Relaxed point defects in Cd2TeSe (P-4m2)

Each is one defect in a periodic cell, named by the atoms that it adds and removes. Nearby atoms may have rearranged, and its site needn't be the most stable one. Unless it was free, the lattice is the bulk crystal's, which may come from another functional.

As in place of one Te atom (AsCd24Se12Te11, charge +1), relaxed in r2SCAN+rVV10:
48
Lattice="-4.4699 -8.9399 -6.2841 4.4699 -8.9399 6.2841 -8.9399 4.4699 6.2841" pbc="T T T"
Se -6.719 -6.749 -3.084
Se -2.145 -11.121 -3.003
Cd -2.236 -4.326 -1.754
Cd -2.248 -13.426 -1.679
Cd -6.715 -4.451 -1.65
Cd -6.823 -8.936 -1.52
Cd -2.297 -8.891 -1.547
Te -4.449 -13.353 -0.012
Te -8.989 -4.467 -0.034
Te -4.437 -4.456 -0.012
Te -4.539 -8.967 0.088
Cd -0.122 -11.198 1.508
Cd -8.92 -2.243 1.638
Cd -8.937 -6.656 1.675
Cd -4.512 -6.678 1.674
Cd -4.509 -2.199 1.653
Cd -4.546 -11.21 1.784
Cd 0.033 -15.384 2.009
Cd 0.069 -7.013 2.058
Cd -0.018 -1.805 2.191
Se -2.239 -11.194 3.113
Se -2.263 -6.67 3.15
Se -6.728 -2.205 3.142
Se -6.767 -11.296 3.23
Se -6.726 -6.711 3.161
Se -11.096 -2.221 3.224
Se 2.336 -6.802 3.286
Se -2.355 -2.192 3.256
Cd -6.699 0.105 4.463
Cd -6.802 -13.624 4.617
Cd 2.39 -9.197 4.631
Cd -6.658 -8.989 4.552
Cd -2.206 -8.959 4.578
Cd -6.668 -4.451 4.568
Cd -2.232 -4.461 4.651
As -8.909 3.575 6.032
Te -8.918 0.839 6.087
Te -8.914 -9.076 6.236
Te -4.443 -8.968 6.231
Te 0.077 -8.97 6.19
Te -4.48 -4.471 6.278
Te -8.917 -4.356 6.266
Te -4.622 0.005 6.356
Cd 0.139 -6.718 7.81
Cd -4.451 -6.736 7.905
Cd -4.456 -2.261 7.972
Se -6.797 -6.728 9.174
Se -2.116 -6.713 9.188

As in place of one Te atom (AsCd48Se24Te23, charge -1), relaxed in r2SCAN+rVV10:
96
Lattice="8.9399 0 -12.5682 4.4699 13.4098 -6.2841 8.9399 4.4699 12.5682" pbc="T T T"
Se 11.196 11.171 -15.739
Cd 11.17 8.955 -14.274
Cd 11.17 13.411 -14.297
Cd 15.64 13.415 -14.306
Te 8.945 8.943 -12.562
Te 13.409 8.936 -12.577
Te 8.954 13.41 -12.571
Te 13.41 13.411 -12.59
Te 8.938 4.45 -12.542
Cd 8.934 2.042 -11.055
Cd 8.93 6.691 -10.892
Cd 13.406 6.701 -10.892
Cd 8.913 11.184 -10.87
Cd 13.407 11.18 -10.9
Cd 17.902 15.649 -10.872
Se 6.732 2.233 -9.463
Se 11.141 2.236 -9.471
Se 6.7 6.704 -9.419
Se 11.171 6.703 -9.429
Se 6.704 11.198 -9.395
Se 11.175 11.174 -9.434
Se 15.642 11.174 -9.43
Cd 6.704 4.443 -7.993
Cd 11.171 4.442 -7.997
Cd 11.171 8.938 -7.969
Cd 15.649 8.939 -7.963
Cd 6.673 8.951 -7.966
Cd 11.158 13.411 -7.969
Cd 15.651 13.413 -7.968
Cd 6.515 13.399 -7.811
Te 4.479 4.463 -6.281
Te 8.939 4.47 -6.294
Te 13.398 4.469 -6.291
Te 8.932 8.945 -6.287
Te 13.408 8.931 -6.281
Te 4.469 8.962 -6.256
Te 8.918 13.409 -6.314
Te 13.407 13.411 -6.289
Te 17.884 13.412 -6.282
Cd 4.454 11.365 -4.754
Cd 4.441 2.226 -4.586
Cd 8.939 2.231 -4.614
Cd 4.461 6.718 -4.614
Cd 8.938 6.705 -4.61
Cd 13.434 6.692 -4.581
Cd 8.917 11.201 -4.606
Cd 13.406 11.174 -4.599
Cd 17.879 11.173 -4.597
Cd 13.408 15.647 -4.598
Cd 17.894 15.671 -4.603
Se 6.704 2.236 -3.152
Se 11.173 2.236 -3.15
Se 6.669 11.178 -3.183
Se 2.236 2.201 -3.109
Se 2.234 6.699 -3.137
Se 6.701 6.705 -3.149
Se 11.173 6.704 -3.147
Se 15.643 6.679 -3.11
Se 11.166 11.177 -3.147
Se 15.639 11.177 -3.138
Se 15.645 15.647 -3.144
Cd 2.204 4.45 -1.686
Cd 6.7 4.471 -1.687
Cd 11.199 4.469 -1.679
Cd 11.175 8.941 -1.687
Cd 15.666 8.927 -1.681
Cd 6.694 8.966 -1.719
Cd 11.167 13.413 -1.683
Cd 15.646 13.414 -1.677
Cd 15.836 4.468 -1.537
Te 4.462 4.463 -0.004
Te 8.943 4.47 -0.007
Te 13.434 4.468 -0.026
Te 8.926 8.941 -0.012
Te 13.408 8.941 0.002
Te 8.92 13.419 -0.009
Te 13.403 13.423 0.001
Cd 4.45 2.209 1.678
Cd 8.943 6.709 1.68
Cd 13.426 6.681 1.68
Cd 8.941 11.183 1.673
Cd 13.407 11.182 1.686
Cd 13.409 15.646 1.727
Se 6.698 2.237 3.137
Se 6.703 6.703 3.142
Se 11.177 6.706 3.139
Se 11.167 11.178 3.146
Se 11.169 15.672 3.17
Cd 6.708 4.465 4.609
Cd 11.179 4.471 4.608
Cd 11.179 8.94 4.606
Cd 11.2 13.428 4.604
Te 8.941 4.469 6.298
Te 8.941 8.928 6.292
As 13.408 17.872 6.279
Cd 8.942 6.7 8.014

As in place of one Te atom (AsCd48Se24Te23, atomic moments summing to 0.6 μB), relaxed in r2SCAN+rVV10:
96
Lattice="8.9399 0 -12.5682 4.4699 13.4098 -6.2841 8.9399 4.4699 12.5682" pbc="T T T"
Se 11.244 11.221 -15.771
Cd 11.199 8.989 -14.299
Cd 11.156 13.408 -14.247
Cd 15.679 13.448 -14.225
As 8.937 0.005 -12.562
Te 8.976 8.899 -12.583
Te 13.406 8.941 -12.574
Te 13.407 13.411 -12.575
Te 8.946 4.375 -12.549
Cd 8.819 2.032 -10.938
Cd 8.934 6.639 -10.901
Cd 13.402 6.698 -10.895
Cd 8.95 11.142 -10.907
Cd 13.41 11.179 -10.892
Cd 17.921 15.677 -10.844
Se 11.107 2.209 -9.479
Se 11.165 6.688 -9.437
Se 11.171 11.165 -9.43
Se 15.639 11.176 -9.423
Se 15.646 15.641 -9.429
Cd 11.146 4.426 -8.009
Cd 6.689 8.916 -7.964
Cd 11.169 8.923 -7.973
Cd 15.643 8.937 -7.973
Cd 11.128 13.406 -7.979
Cd 15.627 13.411 -7.959
Cd 6.69 4.478 -7.938
Cd 6.531 13.26 -7.914
Te 4.46 0.001 -6.267
Te 8.94 4.469 -6.279
Te 13.381 4.456 -6.312
Te 8.936 8.946 -6.287
Te 13.406 8.938 -6.294
Te 4.476 9.022 -6.25
Te 8.857 13.42 -6.312
Te 13.371 13.406 -6.288
Te 17.876 13.418 -6.288
Te 4.456 4.489 -6.24
Cd 4.412 2.231 -4.562
Cd 8.93 2.227 -4.599
Cd 8.94 6.711 -4.606
Cd 13.387 6.689 -4.627
Cd 4.46 6.757 -4.589
Cd 8.965 11.198 -4.612
Cd 13.418 11.169 -4.601
Cd 17.873 11.182 -4.61
Cd 4.619 11.355 -4.647
Cd 13.407 15.647 -4.604
Cd 17.9 15.658 -4.602
Se 15.623 6.735 -3.178
Se 6.682 2.238 -3.145
Se 6.704 6.71 -3.143
Se 11.17 6.705 -3.142
Se 6.762 11.196 -3.102
Se 11.185 11.179 -3.14
Se 15.649 11.18 -3.136
Se 20.105 11.178 -3.134
Se 15.657 15.649 -3.149
Cd 2.228 4.449 -1.694
Cd 6.722 4.471 -1.676
Cd 11.227 4.466 -1.69
Cd 6.708 8.938 -1.68
Cd 11.178 8.941 -1.683
Cd 15.666 8.944 -1.678
Cd 11.174 13.415 -1.685
Cd 15.666 13.419 -1.675
Cd 15.843 4.593 -1.63
Te 4.472 4.465 -0.009
Te 8.978 4.473 -0.008
Te 13.498 4.47 -0.027
Te 8.944 8.95 0.006
Te 13.413 8.936 -0.002
Te 8.966 13.433 0.035
Te 13.416 13.408 -0.008
Cd 4.44 2.233 1.69
Cd 8.934 6.709 1.68
Cd 13.39 6.689 1.676
Cd 8.946 11.179 1.697
Cd 13.403 11.171 1.676
Cd 13.381 15.635 1.686
Se 6.69 2.237 3.13
Se 6.697 6.703 3.134
Se 11.165 6.711 3.149
Se 15.641 11.162 3.136
Se 15.646 15.594 3.106
Se 15.6 6.72 3.173
Se 11.183 11.194 3.162
Se 11.198 15.713 3.201
Cd 6.7 4.471 4.602
Cd 11.171 4.471 4.606
Cd 11.19 8.946 4.61
Cd 11.192 13.443 4.608
Te 8.933 4.467 6.287
Te 8.94 8.942 6.279
Cd 8.941 6.713 7.969
Se 11.128 6.634 9.488
